Relaxed surfaces of V3O7 (I4/mmm)

Miller indices refer to the conventional cell with roughly a = 13.9 Å, c = 3.6 Å. A slab's termination, or an adsorbate's site, needn't be the most stable one. Unless it was free, the lattice is the bulk crystal's, which may come from another functional.

A (110) slab (21 O and 9 V atoms, net moment 2.9 μB), relaxed in RPBE:
30
Lattice="3.5723 0 0 1.7862 10.1837 0 0 0 22.878" pbc="T T F"
O 0 0 7.231
O 3.572 4.2 7.334
O 1.786 5.984 7.334
O 1.786 2.037 7.431
O 3.572 8.147 7.431
V 1.786 0 7.747
V 1.786 3.69 7.789
V 3.572 6.494 7.789
O 1.786 0 9.387
O 1.786 3.779 9.445
O 3.572 6.405 9.445
O 0 0 11.439
V 1.786 0 11.439
O 1.786 1.994 11.439
V 1.786 3.646 11.439
O 3.572 4.156 11.439
O 1.786 6.028 11.439
V 3.572 6.538 11.439
O 3.572 8.19 11.439
O 1.786 3.779 13.433
O 3.572 6.405 13.433
O 1.786 0 13.491
V 1.786 0 15.131
V 1.786 3.69 15.089
V 3.572 6.494 15.089
O 1.786 2.037 15.447
O 3.572 8.147 15.447
O 3.572 4.2 15.544
O 1.786 5.984 15.544
O 0 0 15.647

A (110) slab with N added as an adsorbate (1 N, 42 O and 18 V atoms, net moment 4.9 μB), relaxed in RPBE with the first 38 atoms held:
61
Lattice="7.1447 0 0 1.7862 10.1837 0 0 0 22.878" pbc="T T F"
O 0 0 5.981
O 3.572 0 5.981
O 3.572 4.2 6.084
O 7.145 4.2 6.084
O 1.786 5.984 6.084
O 5.358 5.984 6.084
O 1.786 2.037 6.181
O 5.358 2.037 6.181
O 3.572 8.147 6.181
O 7.145 8.147 6.181
V 1.786 0 6.497
V 5.358 0 6.497
V 1.786 3.69 6.539
V 5.358 3.69 6.539
V 3.572 6.494 6.539
V 7.145 6.494 6.539
O 1.786 0 8.137
O 5.358 0 8.137
O 1.786 3.779 8.195
O 5.358 3.779 8.195
O 3.572 6.405 8.195
O 7.145 6.405 8.195
O 0 0 10.189
V 1.786 0 10.189
O 3.572 0 10.189
V 5.358 0 10.189
O 1.786 1.994 10.189
O 5.358 1.994 10.189
V 1.786 3.646 10.189
V 5.358 3.646 10.189
O 3.572 4.156 10.189
O 7.145 4.156 10.189
O 1.786 6.028 10.189
O 5.358 6.028 10.189
V 3.572 6.538 10.189
V 7.145 6.538 10.189
O 3.572 8.19 10.189
O 7.145 8.19 10.189
O 1.807 3.84 12.122
O 7.163 6.37 12.121
O 5.41 3.825 12.181
O 3.57 6.318 12.161
O 3.529 10.045 12.221
O 5.354 0.121 12.324
V 1.845 3.673 13.788
V 5.453 3.84 13.825
V 3.578 6.325 13.811
V 7.188 6.516 13.793
V 3.754 9.855 13.886
V 5.164 0.346 13.972
O 2.001 2.076 14.069
O 7.102 8.104 14.126
O 5.221 2.146 14.243
O 3.781 7.981 14.195
O 7.207 4.02 14.295
O 3.59 4.327 14.287
O 5.456 5.83 14.27
O 1.774 6.026 14.274
O 5.422 10.178 14.664
N 2.419 10.09 14.956
O 6.549 0.059 15.212

A (110) slab with O added as an adsorbate (43 O and 18 V atoms, net moment 5.9 μB), relaxed in RPBE with the first 38 atoms held:
61
Lattice="7.1447 0 0 1.7862 10.1837 0 0 0 22.878" pbc="T T F"
O 0 0 5.981
O 3.572 0 5.981
O 3.572 4.2 6.084
O 7.145 4.2 6.084
O 1.786 5.984 6.084
O 5.358 5.984 6.084
O 1.786 2.037 6.181
O 5.358 2.037 6.181
O 3.572 8.147 6.181
O 7.145 8.147 6.181
V 1.786 0 6.497
V 5.358 0 6.497
V 1.786 3.69 6.539
V 5.358 3.69 6.539
V 3.572 6.494 6.539
V 7.145 6.494 6.539
O 1.786 0 8.137
O 5.358 0 8.137
O 1.786 3.779 8.195
O 5.358 3.779 8.195
O 3.572 6.405 8.195
O 7.145 6.405 8.195
O 0 0 10.189
V 1.786 0 10.189
O 3.572 0 10.189
V 5.358 0 10.189
O 1.786 1.994 10.189
O 5.358 1.994 10.189
V 1.786 3.646 10.189
V 5.358 3.646 10.189
O 3.572 4.156 10.189
O 7.145 4.156 10.189
O 1.786 6.028 10.189
O 5.358 6.028 10.189
V 3.572 6.538 10.189
V 7.145 6.538 10.189
O 3.572 8.19 10.189
O 7.145 8.19 10.189
O 1.793 3.814 12.144
O 5.311 0.06 12.229
O 5.373 3.787 12.19
O 3.58 6.354 12.165
O 7.152 6.391 12.155
O 3.66 10.13 12.236
V 1.807 3.661 13.805
V 5.388 3.739 13.84
V 3.582 6.433 13.822
V 7.165 6.506 13.82
V 5.272 0.137 13.871
V 3.693 10.087 13.924
O 1.879 2.026 14.093
O 5.318 2.052 14.208
O 3.668 8.092 14.155
O 7.102 8.129 14.166
O 7.183 4.114 14.289
O 3.567 4.245 14.284
O 5.399 5.887 14.278
O 1.781 6.031 14.278
O 8.866 10.179 14.322
O 5.436 10.174 14.505
O 0.72 0.009 15.497

A (110) slab with Cl added as an adsorbate (1 Cl, 42 O and 18 V atoms, net moment 4.9 μB), relaxed in RPBE with the first 38 atoms held:
61
Lattice="7.1447 0 0 1.7862 10.1837 0 0 0 22.878" pbc="T T F"
O 0 0 5.981
O 3.572 0 5.981
O 3.572 4.2 6.084
O 7.145 4.2 6.084
O 1.786 5.984 6.084
O 5.358 5.984 6.084
O 1.786 2.037 6.181
O 5.358 2.037 6.181
O 3.572 8.147 6.181
O 7.145 8.147 6.181
V 1.786 0 6.497
V 5.358 0 6.497
V 1.786 3.69 6.539
V 5.358 3.69 6.539
V 3.572 6.494 6.539
V 7.145 6.494 6.539
O 1.786 0 8.137
O 5.358 0 8.137
O 1.786 3.779 8.195
O 5.358 3.779 8.195
O 3.572 6.405 8.195
O 7.145 6.405 8.195
O 0 0 10.189
V 1.786 0 10.189
O 3.572 0 10.189
V 5.358 0 10.189
O 1.786 1.994 10.189
O 5.358 1.994 10.189
V 1.786 3.646 10.189
V 5.358 3.646 10.189
O 3.572 4.156 10.189
O 7.145 4.156 10.189
O 1.786 6.028 10.189
O 5.358 6.028 10.189
V 3.572 6.538 10.189
V 7.145 6.538 10.189
O 3.572 8.19 10.189
O 7.145 8.19 10.189
O 5.358 0 12.113
O 1.786 3.823 12.135
O 5.359 3.815 12.142
O 3.573 6.361 12.135
O 7.144 6.369 12.142
O 1.786 0 12.299
V 5.358 0 13.773
V 1.785 3.708 13.806
V 5.359 3.696 13.805
V 3.573 6.475 13.806
V 7.144 6.488 13.805
V 1.786 0 14.014
O 5.356 2.044 14.105
O 1.789 2.072 14.12
O 3.57 8.112 14.12
O 7.147 8.14 14.105
O 7.062 0.002 14.236
O 5.441 10.182 14.236
O 3.578 4.207 14.257
O 7.139 4.201 14.256
O 1.781 5.976 14.257
O 5.364 5.983 14.256
Cl 1.786 0 16.377

A (110) slab (42 O and 18 V atoms, net moment 5.8 μB), relaxed in RPBE with the first 38 atoms held:
60
Lattice="7.1447 0 0 1.7862 10.1837 0 0 0 22.878" pbc="T T F"
O 0 0 5.981
O 3.572 0 5.981
O 3.572 4.2 6.084
O 7.145 4.2 6.084
O 1.786 5.984 6.084
O 5.358 5.984 6.084
O 1.786 2.037 6.181
O 5.358 2.037 6.181
O 3.572 8.147 6.181
O 7.145 8.147 6.181
V 1.786 0 6.497
V 5.358 0 6.497
V 1.786 3.69 6.539
V 5.358 3.69 6.539
V 3.572 6.494 6.539
V 7.145 6.494 6.539
O 1.786 0 8.137
O 5.358 0 8.137
O 1.786 3.779 8.195
O 5.358 3.779 8.195
O 3.572 6.405 8.195
O 7.145 6.405 8.195
O 0 0 10.189
V 1.786 0 10.189
O 3.572 0 10.189
V 5.358 0 10.189
O 1.786 1.994 10.189
O 5.358 1.994 10.189
V 1.786 3.646 10.189
V 5.358 3.646 10.189
O 3.572 4.156 10.189
O 7.145 4.156 10.189
O 1.786 6.028 10.189
O 5.358 6.028 10.189
V 3.572 6.538 10.189
V 7.145 6.538 10.189
O 3.572 8.19 10.189
O 7.145 8.19 10.189
O 1.786 0 12.238
O 5.358 0 12.238
O 1.786 3.781 12.181
O 5.358 3.781 12.181
O 3.572 6.403 12.181
O 7.145 6.403 12.181
V 1.786 3.691 13.838
V 5.358 3.692 13.838
V 3.572 6.492 13.838
V 7.145 6.492 13.838
V 1.786 0 13.879
V 5.358 0 13.879
O 1.786 2.039 14.196
O 5.359 2.039 14.196
O 3.573 8.145 14.196
O 7.144 8.144 14.196
O 3.572 4.201 14.293
O 7.145 4.202 14.292
O 1.786 5.983 14.293
O 5.358 5.982 14.292
O 0 0 14.396
O 3.572 0 14.396

A (110) slab with H added as an adsorbate (1 H, 42 O and 18 V atoms, net moment 5.7 μB), relaxed in RPBE with the first 38 atoms held:
61
Lattice="7.1447 0 0 1.7862 10.1837 0 0 0 22.878" pbc="T T F"
O 0 0 5.981
O 3.572 0 5.981
O 3.572 4.2 6.084
O 7.145 4.2 6.084
O 1.786 5.984 6.084
O 5.358 5.984 6.084
O 1.786 2.036 6.181
O 5.358 2.036 6.181
O 3.572 8.147 6.181
O 7.145 8.147 6.181
V 1.786 0 6.497
V 5.358 0 6.497
V 1.786 3.69 6.539
V 5.358 3.69 6.539
V 3.572 6.494 6.539
V 7.145 6.494 6.539
O 1.786 0 8.137
O 5.358 0 8.137
O 1.786 3.779 8.195
O 5.358 3.779 8.195
O 3.572 6.405 8.195
O 7.145 6.405 8.195
O 0 0 10.189
V 1.786 0 10.189
O 3.572 0 10.189
V 5.358 0 10.189
O 1.786 1.994 10.189
O 5.358 1.994 10.189
V 1.786 3.646 10.189
V 5.358 3.646 10.189
O 3.572 4.156 10.189
O 7.145 4.156 10.189
O 1.786 6.028 10.189
O 5.358 6.028 10.189
V 3.572 6.538 10.189
V 7.145 6.538 10.189
O 3.572 8.19 10.189
O 7.145 8.19 10.189
O 5.357 0.074 12.234
O 1.795 3.654 12.225
O 5.332 3.768 12.211
O 7.167 6.392 12.234
O 3.595 6.457 12.163
O 3.561 10.118 12.248
V 5.309 3.758 13.85
V 3.587 6.502 13.818
V 5.294 0.294 13.873
V 1.798 3.51 13.869
V 7.211 6.162 13.894
V 3.599 10.128 13.882
O 1.607 1.812 14.217
O 5.56 1.959 14.227
O 1.981 5.768 14.247
O 5.221 5.714 14.269
O 3.617 8.128 14.291
O 3.553 3.676 14.36
O 7.185 4.194 14.391
O 5.442 10.177 14.388
O 8.788 9.842 14.6
O 7.182 7.605 14.656
H 8.669 8.889 14.803

A (110) slab with OH added as an adsorbate (1 H, 43 O and 18 V atoms, net moment 4.9 μB), relaxed in RPBE with the first 38 atoms held:
62
Lattice="7.1447 0 0 1.7862 10.1837 0 0 0 22.878" pbc="T T F"
O 0 0 5.981
O 3.572 0 5.981
O 3.572 4.2 6.084
O 7.145 4.2 6.084
O 1.786 5.984 6.084
O 5.358 5.984 6.084
O 1.786 2.036 6.181
O 5.358 2.036 6.181
O 3.572 8.147 6.181
O 7.145 8.147 6.181
V 1.786 0 6.497
V 5.358 0 6.497
V 1.786 3.69 6.539
V 5.358 3.69 6.539
V 3.572 6.494 6.539
V 7.145 6.494 6.539
O 1.786 0 8.137
O 5.358 0 8.137
O 1.786 3.779 8.195
O 5.358 3.779 8.195
O 3.572 6.405 8.195
O 7.145 6.405 8.195
O 0 0 10.189
V 1.786 0 10.189
O 3.572 0 10.189
V 5.358 0 10.189
O 1.786 1.994 10.189
O 5.358 1.994 10.189
V 1.786 3.646 10.189
V 5.358 3.646 10.189
O 3.572 4.156 10.189
O 7.145 4.156 10.189
O 1.786 6.028 10.189
O 5.358 6.028 10.189
V 3.572 6.538 10.189
V 7.145 6.538 10.189
O 3.572 8.19 10.189
O 7.145 8.19 10.189
O 3.577 6.418 12.111
O 7.194 10 12.12
O 5.352 3.719 12.168
O 1.78 3.819 12.185
O 7.108 6.463 12.177
O 1.808 0.173 12.672
V 1.785 3.96 13.828
V 7.114 6.423 13.819
V 3.555 6.481 13.796
V 7.176 9.823 13.795
V 5.329 3.954 13.857
O 7.162 4.484 14.245
O 1.753 5.994 14.234
V 1.477 0.538 14.258
O 3.498 4.398 14.278
O 5.345 5.996 14.299
O 3.497 8.016 14.269
O 4.051 0.326 14.371
O 7.136 8.078 14.377
O 6.908 0.347 14.488
O 1.679 2.344 14.457
O 5.409 2.593 14.683
O 3.797 10.133 15.876
H 4.643 9.668 15.978

A (110) slab with C added as an adsorbate (1 C, 42 O and 18 V atoms, net moment 5.7 μB), relaxed in RPBE with the first 38 atoms held:
61
Lattice="7.1447 0 0 1.7862 10.1837 0 0 0 22.878" pbc="T T F"
O 0 0 5.981
O 3.572 0 5.981
O 3.572 4.2 6.084
O 7.145 4.2 6.084
O 1.786 5.984 6.084
O 5.358 5.984 6.084
O 1.786 2.037 6.181
O 5.358 2.037 6.181
O 3.572 8.147 6.181
O 7.145 8.147 6.181
V 1.786 0 6.497
V 5.358 0 6.497
V 1.786 3.69 6.539
V 5.358 3.69 6.539
V 3.572 6.494 6.539
V 7.145 6.494 6.539
O 1.786 0 8.137
O 5.358 0 8.137
O 1.786 3.779 8.195
O 5.358 3.779 8.195
O 3.572 6.405 8.195
O 7.145 6.405 8.195
O 0 0 10.189
V 1.786 0 10.189
O 3.572 0 10.189
V 5.358 0 10.189
O 1.786 1.994 10.189
O 5.358 1.994 10.189
V 1.786 3.646 10.189
V 5.358 3.646 10.189
O 3.572 4.156 10.189
O 7.145 4.156 10.189
O 1.786 6.028 10.189
O 5.358 6.028 10.189
V 3.572 6.538 10.189
V 7.145 6.538 10.189
O 3.572 8.19 10.189
O 7.145 8.19 10.189
O 1.798 0.056 12.237
O 1.833 3.778 12.226
O 5.329 3.791 12.167
O 7.165 6.38 12.224
O 3.567 6.484 12.152
O 7.163 10.023 12.231
V 5.505 3.412 13.826
V 3.594 6.639 13.803
V 1.8 0.056 13.877
V 1.672 3.689 13.87
V 7.134 6.386 13.868
V 7.179 10 13.871
O 5.533 1.788 14.148
O 5.275 6.065 14.242
O 3.555 8.256 14.198
O 1.689 2.023 14.261
O 7.146 4.249 14.317
O 1.967 5.806 14.297
O 7.211 8.025 14.291
O 1.814 10.087 14.396
O 5.395 10.151 14.375
O 3.676 3.753 14.611
C 4.382 4.091 15.576

A (110) slab with C added as an adsorbate (1 C, 42 O and 18 V atoms, net moment 5.9 μB), relaxed in RPBE with the first 38 atoms held:
61
Lattice="7.1447 0 0 1.7862 10.1837 0 0 0 22.878" pbc="T T F"
O 0 0 5.981
O 3.572 0 5.981
O 3.572 4.2 6.084
O 7.145 4.2 6.084
O 1.786 5.984 6.084
O 5.358 5.984 6.084
O 1.786 2.037 6.181
O 5.358 2.037 6.181
O 3.572 8.147 6.181
O 7.145 8.147 6.181
V 1.786 0 6.497
V 5.358 0 6.497
V 1.786 3.69 6.539
V 5.358 3.69 6.539
V 3.572 6.494 6.539
V 7.145 6.494 6.539
O 1.786 0 8.137
O 5.358 0 8.137
O 1.786 3.779 8.195
O 5.358 3.779 8.195
O 3.572 6.405 8.195
O 7.145 6.405 8.195
O 0 0 10.189
V 1.786 0 10.189
O 3.572 0 10.189
V 5.358 0 10.189
O 1.786 1.994 10.189
O 5.358 1.994 10.189
V 1.786 3.646 10.189
V 5.358 3.646 10.189
O 3.572 4.156 10.189
O 7.145 4.156 10.189
O 1.786 6.028 10.189
O 5.358 6.028 10.189
V 3.572 6.538 10.189
V 7.145 6.538 10.189
O 3.572 8.19 10.189
O 7.145 8.19 10.189
O 7.167 6.413 12.146
O 1.787 3.756 12.167
O 3.52 6.531 12.189
O 7.182 10.006 12.208
O 1.814 0.059 12.28
O 5.322 3.768 12.286
V 1.799 3.724 13.824
V 7.076 6.476 13.797
V 3.658 6.702 13.834
V 1.813 0.098 13.915
V 5.273 4.086 13.939
V 7.213 9.87 13.868
O 1.856 2.105 14.299
O 3.32 4.645 14.291
O 7.373 4.575 14.304
O 3.79 0.069 14.405
O 7.045 0.194 14.395
O 5.356 6.041 14.404
O 7.376 8.085 14.386
O 3.552 8.343 14.354
O 5.302 2.732 14.796
O 1.955 6.495 17.589
C 1.943 6.827 18.68

A (110) slab with C added as an adsorbate (1 C, 42 O and 18 V atoms, net moment 5.8 μB), relaxed in RPBE with the first 38 atoms held:
61
Lattice="7.1447 0 0 1.7862 10.1837 0 0 0 22.878" pbc="T T F"
O 0 0 5.981
O 3.572 0 5.981
O 3.572 4.2 6.084
O 7.145 4.2 6.084
O 1.786 5.984 6.084
O 5.358 5.984 6.084
O 1.786 2.037 6.181
O 5.358 2.037 6.181
O 3.572 8.147 6.181
O 7.145 8.147 6.181
V 1.786 0 6.497
V 5.358 0 6.497
V 1.786 3.69 6.539
V 5.358 3.69 6.539
V 3.572 6.494 6.539
V 7.145 6.494 6.539
O 1.786 0 8.137
O 5.358 0 8.137
O 1.786 3.779 8.195
O 5.358 3.779 8.195
O 3.572 6.405 8.195
O 7.145 6.405 8.195
O 0 0 10.189
V 1.786 0 10.189
O 3.572 0 10.189
V 5.358 0 10.189
O 1.786 1.994 10.189
O 5.358 1.994 10.189
V 1.786 3.646 10.189
V 5.358 3.646 10.189
O 3.572 4.156 10.189
O 7.145 4.156 10.189
O 1.786 6.028 10.189
O 5.358 6.028 10.189
V 3.572 6.538 10.189
V 7.145 6.538 10.189
O 3.572 8.19 10.189
O 7.145 8.19 10.189
O 5.359 0.046 12.246
O 1.864 3.657 12.183
O 5.327 3.785 12.181
O 3.604 6.399 12.181
O 7.066 6.527 12.183
O 3.571 10.138 12.246
V 5.316 3.736 13.832
V 3.615 6.448 13.832
V 5.358 0.076 13.886
V 1.886 3.487 13.853
V 7.045 6.697 13.853
V 3.573 10.108 13.886
O 7.261 4.195 14.14
O 1.67 5.989 14.14
O 5.362 2.089 14.233
O 3.568 8.095 14.233
O 1.83 1.88 14.32
O 3.591 4.227 14.308
O 5.34 5.957 14.308
O 7.101 8.304 14.32
O 0 0 14.383
O 3.572 0 14.382
C 0.893 5.092 15.032

A (110) slab with C added as an adsorbate (1 C, 42 O and 18 V atoms, net moment 7.8 μB), relaxed in RPBE with the first 38 atoms held:
61
Lattice="7.1447 0 0 1.7862 10.1837 0 0 0 22.878" pbc="T T F"
O 0 0 5.981
O 3.572 0 5.981
O 3.572 4.2 6.084
O 7.145 4.2 6.084
O 1.786 5.984 6.084
O 5.358 5.984 6.084
O 1.786 2.037 6.181
O 5.358 2.037 6.181
O 3.572 8.147 6.181
O 7.145 8.147 6.181
V 1.786 0 6.497
V 5.358 0 6.497
V 1.786 3.69 6.539
V 5.358 3.69 6.539
V 3.572 6.494 6.539
V 7.145 6.494 6.539
O 1.786 0 8.137
O 5.358 0 8.137
O 1.786 3.779 8.195
O 5.358 3.779 8.195
O 3.572 6.405 8.195
O 7.145 6.405 8.195
O 0 0 10.189
V 1.786 0 10.189
O 3.572 0 10.189
V 5.358 0 10.189
O 1.786 1.994 10.189
O 5.358 1.994 10.189
V 1.786 3.646 10.189
V 5.358 3.646 10.189
O 3.572 4.156 10.189
O 7.145 4.156 10.189
O 1.786 6.028 10.189
O 5.358 6.028 10.189
V 3.572 6.538 10.189
V 7.145 6.538 10.189
O 3.572 8.19 10.189
O 7.145 8.19 10.189
O 1.81 0.164 12.179
O 7.119 10.018 12.177
O 5.429 3.488 12.256
O 1.848 3.78 12.308
O 7.085 6.405 12.31
O 3.504 6.696 12.255
V 1.894 0.221 13.826
V 7.035 9.965 13.825
V 5.48 3.248 13.89
V 1.871 3.794 13.938
V 7.061 6.39 13.939
V 3.453 6.936 13.889
O 3.572 0.001 14.296
O 5.834 1.508 14.29
O 3.099 8.674 14.293
O 1.59 1.877 14.36
O 3.859 3.616 14.401
O 6.954 4.35 14.367
O 1.98 5.835 14.368
O 5.076 6.568 14.401
O 7.342 8.311 14.364
O 1.678 9.229 18.026
C 8.467 8.148 18.089

A (110) slab (42 O and 18 V atoms, net moment 6 μB), relaxed in r2SCAN:
60
Lattice="3.5725 0 0 1.7862 9.8602 0 0 0 32.5401" pbc="T T F"
O 0 0 7.245
O 3.572 4.118 7.326
O 1.786 5.743 7.326
O 1.786 1.987 7.368
O 3.572 7.873 7.368
V 1.786 0 7.712
V 1.786 3.624 7.755
V 3.572 6.236 7.755
O 1.786 0 9.329
O 1.786 3.691 9.385
O 3.572 6.169 9.385
O 0 0 11.335
O 3.572 4.066 11.333
O 1.786 5.794 11.333
V 1.786 0 11.36
O 1.786 1.955 11.371
V 1.786 3.597 11.364
V 3.572 6.263 11.364
O 3.572 7.906 11.371
O 1.786 0 13.305
O 1.786 3.788 13.292
O 3.572 6.072 13.292
V 1.786 0 14.949
V 1.786 3.583 14.933
V 3.572 6.277 14.933
O 1.786 1.948 15.121
O 3.572 7.912 15.121
O 3.572 4 15.348
O 1.786 5.86 15.348
O 0 0 15.405
O 1.786 0 17.135
O 1.786 4 17.192
O 3.572 5.86 17.192
O 3.572 1.948 17.419
O 1.786 7.912 17.419
V 0 0 17.591
V 3.572 3.583 17.607
V 1.786 6.277 17.607
O 0 0 19.235
O 3.572 3.788 19.248
O 1.786 6.072 19.248
V 0 0 21.18
O 1.786 0 21.205
O 3.572 1.955 21.169
V 3.572 3.597 21.176
O 1.786 4.066 21.207
O 3.572 5.794 21.207
V 1.786 6.263 21.176
O 1.786 7.906 21.169
O 0 0 23.211
O 3.572 3.691 23.155
O 1.786 6.169 23.155
V 0 0 24.828
V 3.572 3.624 24.785
V 1.786 6.236 24.785
O 3.572 1.987 25.172
O 1.786 4.118 25.214
O 3.572 5.743 25.214
O 1.786 7.873 25.172
O 1.786 0 25.295
